Relaxed structures: Cmc21 Bi2GeO5(110) on Fd-3m Si(100)

2 cells of Bi2GeO5(110) on 6 of Si(100), with [001] along [001]; the film is strained by +1.4% and −1.9% in the plane and +0.8% along its normal. The learned potential PET-MAD placed the film on the substrate, for up to three pairs of terminations. DFT then relaxed up to 6 Å on each side of the interface, with the rest of the substrate held and the rest of the film rigid, and the same atoms of each slab alone.

The interface (32 Bi, 16 Ge, 12 H, 80 O and 102 Si atoms), relaxed in r2SCAN+rVV10:
242
Lattice="3.8403 3.8403 0 -11.5209 11.5209 0 0 0 60.48" pbc="T T F"
H -1.918 5.5 7.785
H 1.923 5.5 7.785
H -5.758 9.34 7.785
H -1.918 9.34 7.785
H -9.598 13.18 7.785
H -5.758 13.18 7.785
H -1.926 3.691 8.935
H 1.915 3.691 8.935
H -5.766 7.531 8.935
H -1.926 7.531 8.935
H -9.606 11.371 8.935
H -5.766 11.371 8.935
Si -1.92 2.223 9.159
Si 1.92 2.223 9.159
Si -5.761 6.063 9.159
Si -1.92 6.063 9.159
Si -9.601 9.904 9.159
Si -5.761 9.904 9.159
Si -0.001 1.895 10.45
Si -3.842 5.736 10.45
Si -0.001 5.736 10.45
Si -7.682 9.576 10.45
Si -3.842 9.576 10.45
Si -7.682 13.416 10.45
Si 0 3.818 11.807
Si -3.84 7.658 11.807
Si 0 7.658 11.807
Si -7.68 11.498 11.807
Si -3.84 11.498 11.807
Si -7.68 15.339 11.807
Si -1.92 3.842 13.163
Si 1.92 3.842 13.163
Si -5.761 7.683 13.163
Si -1.92 7.683 13.163
Si -9.601 11.523 13.163
Si -5.761 11.523 13.163
Si -1.92 1.92 14.517
Si 1.92 1.92 14.517
Si -5.76 5.76 14.517
Si -1.92 5.76 14.517
Si -9.601 9.601 14.517
Si -5.76 9.601 14.517
Si 0 1.92 15.875
Si -3.84 5.76 15.875
Si 0 5.76 15.875
Si -7.681 9.601 15.875
Si -3.84 9.601 15.875
Si -7.681 13.441 15.875
Si 0 0 17.233
Si -3.84 3.84 17.233
Si 0 3.84 17.233
Si -7.681 7.681 17.233
Si -3.84 7.681 17.233
Si -7.681 11.521 17.233
Si -1.92 3.84 18.59
Si 1.92 3.84 18.59
Si -5.76 7.681 18.59
Si -1.92 7.681 18.59
Si -9.601 11.521 18.59
Si -5.76 11.521 18.59
Si -1.92 1.92 19.948
Si 1.92 1.92 19.948
Si -5.76 5.76 19.948
Si -1.92 5.76 19.948
Si -9.601 9.601 19.948
Si -5.76 9.601 19.948
Si 0 1.92 21.306
Si -3.84 5.76 21.306
Si 0 5.76 21.306
Si -7.681 9.601 21.306
Si -3.84 9.601 21.306
Si -7.681 13.441 21.306
Si 0 0 22.664
Si -3.84 3.84 22.664
Si 0 3.84 22.664
Si -7.681 7.681 22.664
Si -3.84 7.681 22.664
Si -7.681 11.521 22.664
Si -1.92 3.84 24.021
Si 1.92 3.84 24.021
Si -5.76 7.681 24.021
Si -1.92 7.681 24.021
Si -9.601 11.521 24.021
Si -5.76 11.521 24.021
Si -1.92 1.92 25.379
Si 1.92 1.92 25.379
Si -5.76 5.76 25.379
Si -1.92 5.76 25.379
Si -9.601 9.601 25.379
Si -5.76 9.601 25.379
Si 0.004 5.756 26.692
Si -3.823 9.597 26.691
Si -7.683 13.446 26.688
Si -0.014 1.89 26.807
Si -3.853 5.745 26.786
Si -7.682 9.627 26.777
Si -0.013 3.901 28.091
Si -7.624 7.638 28.058
Si -0.062 7.594 28.117
Si -3.858 7.73 28.089
Si -7.723 11.616 28.106
Si -7.688 15.252 28.151
Si -5.722 11.582 29.328
Si -1.949 3.85 29.435
Si 1.875 3.753 29.503
Si -5.736 7.705 29.5
Si -1.993 7.656 29.518
Si -9.623 11.515 29.579
Si -1.33 1.875 30.606
Si -8.695 9.585 30.582
Si -2.803 5.725 30.726
Si -6.16 9.713 30.712
Si -5.292 5.762 30.762
Si 1.162 1.884 30.884
O -5.243 10.146 32.074
O -2.305 5.621 32.347
Bi 0.541 6.419 32.312
O -7.797 11.407 32.418
O 1.639 1.876 32.502
Bi -5.567 12.211 32.833
O -4.153 7.748 33.13
O -7.227 8.169 33.204
Bi -2.987 9.861 33.2
O 0.396 4.628 33.413
Ge -8.912 12.21 33.416
O -1.606 2.721 33.588
Ge -3.25 6.409 33.644
Bi 2.42 4.481 34.178
O -4.354 5.131 34.22
O -10.107 11.155 34.19
O -8.165 13.073 34.791
O -2.085 6.712 34.944
Bi -6.809 9.503 35.072
Bi -1.051 4.078 35.205
Ge -6.654 13.785 35.481
Ge -0.874 7.866 35.608
O -4.746 9.564 35.783
O -5.299 12.761 35.763
O -0.766 1.962 35.934
O 1.149 3.926 35.861
O 0.533 6.936 35.937
O -6.585 7.633 35.956
O -1.573 8.817 36.847
O -7.258 14.681 36.822
Bi -4.539 7.421 36.907
Bi 1.306 1.609 36.961
Bi -4.403 10.988 37.349
Bi 1.439 5.342 37.52
O -6.801 10.332 37.495
O -0.894 4.503 37.64
O 1.73 3.251 38.429
O -4.031 9.012 38.429
O -0.152 1.3 38.554
O -2.984 6.504 38.614
O -5.913 7.06 38.554
O -8.745 12.264 38.614
Ge -1.973 5.131 38.835
Ge -7.733 10.891 38.835
Bi -2.026 8.765 39.236
Bi -7.786 14.526 39.236
O -3.048 3.791 39.347
O -8.808 9.551 39.347
O -0.91 5.497 40.244
O -6.671 11.257 40.244
Bi 0.203 2.682 40.368
Bi -5.558 8.442 40.368
Ge 0.41 6.591 40.767
Ge -5.35 12.351 40.767
O 1.823 5.641 41.029
O -3.937 11.402 41.029
O 2.355 2.657 41.05
O -3.406 8.418 41.05
O 0.465 0.693 41.171
O -5.295 6.453 41.171
O -0.203 7.579 42.042
O -5.963 13.339 42.042
Bi -3.231 6.135 42.149
Bi -8.991 11.896 42.149
Bi 2.671 4.062 42.676
Bi -3.089 9.822 42.676
O 0.295 3.329 42.763
O -5.466 9.09 42.763
O -2.774 7.755 43.647
O -8.534 13.516 43.647
O -1.728 5.247 43.832
O -4.656 5.803 43.773
O -7.488 11.008 43.832
O -10.416 11.564 43.773
Ge -0.716 3.874 44.054
Ge -6.476 9.635 44.054
Bi -0.769 7.509 44.454
Bi -6.529 13.269 44.454
O -1.791 2.534 44.566
O -7.551 8.295 44.566
O 0.346 4.24 45.462
O -5.414 10.001 45.462
Bi -4.301 7.186 45.586
Bi -10.061 12.946 45.586
Ge 1.667 5.334 45.985
Ge -4.093 11.095 45.985
O 3.08 4.384 46.247
O -2.681 10.145 46.247
O -2.149 7.161 46.269
O -7.91 12.921 46.269
O -4.038 5.196 46.389
O -9.799 10.957 46.389
Bi -1.995 4.866 47.304
O 1.054 6.322 47.26
Bi -7.755 10.626 47.304
O -4.706 12.083 47.26
Bi -1.812 8.509 47.935
Bi -7.572 14.27 47.935
O 1.729 1.838 48.087
O -4.032 7.598 48.087
O -0.02 4.065 48.459
O -5.781 9.826 48.459
O -1.475 6.453 48.821
O -7.236 12.213 48.821
O -3.285 4.464 49.045
O -9.046 10.225 49.045
Ge 0.659 2.65 49.167
Ge -5.102 8.41 49.167
O -0.647 1.522 49.583
Bi 0.452 5.977 49.565
O -6.407 7.283 49.583
Bi -5.309 11.737 49.565
O 1.525 3.22 50.637
O -4.236 8.98 50.637
Bi -3.078 5.585 50.842
Bi -8.838 11.345 50.842
Ge 2.987 4.21 50.957
O -0.927 4.834 51.036
O -1.457 8.888 50.953
Ge -2.773 9.97 50.957
O -6.687 10.594 51.036
O -7.218 14.648 50.953
O -3.102 3.81 52.096
O -8.862 9.571 52.096
O -1.2 1.429 52.288
O -6.96 7.189 52.288
Bi -1.146 3.539 52.653
Bi -6.906 9.3 52.653

The strained slab of Cmc21 Bi2GeO5(110) alone (32 Bi, 16 Ge and 80 O atoms), relaxed in r2SCAN+rVV10:
128
Lattice="3.8403 3.8403 0 -11.5209 11.5209 0 0 0 33.6" pbc="T T F"
Bi 0.105 6.133 6.582
Bi -5.655 11.894 6.58
O -2.009 6.082 6.929
O -7.769 11.842 6.929
O 0.379 4.19 7.158
O -5.382 9.951 7.157
O -2.459 2.526 8.204
O -8.219 8.287 8.203
O 1.623 1.996 8.278
Ge -3.061 6.435 8.263
O -4.138 7.757 8.278
Ge -8.821 12.195 8.263
Bi 2.163 4.21 8.405
Bi -3.598 9.971 8.404
O -4.052 4.971 8.588
O -9.811 10.731 8.588
O -1.898 6.627 9.631
O -7.658 12.388 9.631
Bi -1.3 3.9 9.653
Bi -7.06 9.66 9.653
Ge -0.785 7.943 10.055
Ge -6.544 13.703 10.056
O 1.038 3.991 10.184
O -4.722 9.751 10.183
O -0.83 1.97 10.386
O -6.59 7.73 10.386
O -3.201 3.457 10.784
O -8.96 9.218 10.785
O -1.644 8.998 11.115
O -7.403 14.758 11.115
Bi 1.217 1.627 11.274
Bi -4.543 7.387 11.274
Bi 1.425 5.278 11.927
Bi -4.335 11.038 11.927
O -0.915 4.536 11.969
O -6.676 10.297 11.969
O 1.726 3.223 12.813
O -4.035 8.984 12.813
O -0.156 1.272 12.938
O -5.917 7.032 12.938
O -2.989 6.476 12.998
O -8.749 12.236 12.998
Ge -1.977 5.103 13.219
Ge -7.737 10.863 13.219
Bi -2.03 8.737 13.62
Bi -7.79 14.498 13.62
O -3.052 3.763 13.731
O -8.812 9.523 13.731
O -0.915 5.469 14.627
O -6.675 11.229 14.627
Bi 0.199 2.654 14.752
Bi -5.562 8.414 14.752
Ge 0.406 6.563 15.151
Ge -5.354 12.323 15.151
O 2.35 2.629 15.434
O 1.819 5.613 15.413
O -3.41 8.389 15.434
O -3.942 11.373 15.413
O 0.461 0.665 15.555
O -5.299 6.425 15.555
O -0.207 7.551 16.425
O -5.967 13.311 16.425
Bi -3.235 6.107 16.532
Bi -8.995 11.868 16.532
O 0.29 3.301 17.147
Bi 2.667 4.034 17.06
O -5.47 9.062 17.147
Bi -3.093 9.794 17.06
O -2.778 7.727 18.031
O -8.538 13.487 18.031
O -1.732 5.219 18.216
O -4.66 5.775 18.156
O -7.492 10.979 18.216
O -10.42 11.536 18.156
Ge -0.72 3.846 18.438
Ge -6.48 9.607 18.438
Bi -0.773 7.481 18.838
Bi -6.533 13.241 18.838
O -1.795 2.506 18.95
O -7.555 8.266 18.95
O 0.342 4.212 19.846
O -5.418 9.972 19.846
Bi -4.305 7.157 19.97
Bi -10.066 12.918 19.97
Ge 1.663 5.306 20.369
Ge -4.097 11.066 20.369
O 3.076 4.356 20.631
O -2.685 10.117 20.631
O -2.153 7.133 20.653
O -7.914 12.893 20.653
O -4.043 5.168 20.773
O -9.803 10.929 20.773
O 1.05 6.294 21.644
O -4.71 12.055 21.644
Bi -1.999 4.838 21.688
Bi -7.759 10.598 21.688
Bi -1.816 8.481 22.319
Bi -7.576 14.241 22.319
O 1.725 1.81 22.471
O -4.036 7.57 22.471
O -0.024 4.037 22.843
O -5.785 9.798 22.843
O -1.479 6.424 23.205
O -7.24 12.185 23.205
O -3.289 4.436 23.429
O -9.05 10.197 23.429
Ge 0.655 2.621 23.551
Ge -5.106 8.382 23.551
Bi 0.448 5.948 23.949
Bi -5.313 11.709 23.949
O -0.651 1.494 23.967
O -6.411 7.254 23.967
O 1.52 3.192 25.021
O -4.24 8.952 25.021
Bi -3.082 5.556 25.226
Bi -8.843 11.317 25.226
Ge 2.983 4.182 25.341
O -1.461 8.86 25.337
Ge -2.777 9.942 25.341
O -7.222 14.62 25.337
O -0.931 4.806 25.419
O -6.691 10.566 25.419
O -3.106 3.782 26.48
O -8.867 9.543 26.48
O -1.204 1.401 26.671
O -6.964 7.161 26.671
Bi -1.15 3.511 27.037
Bi -6.91 9.272 27.037
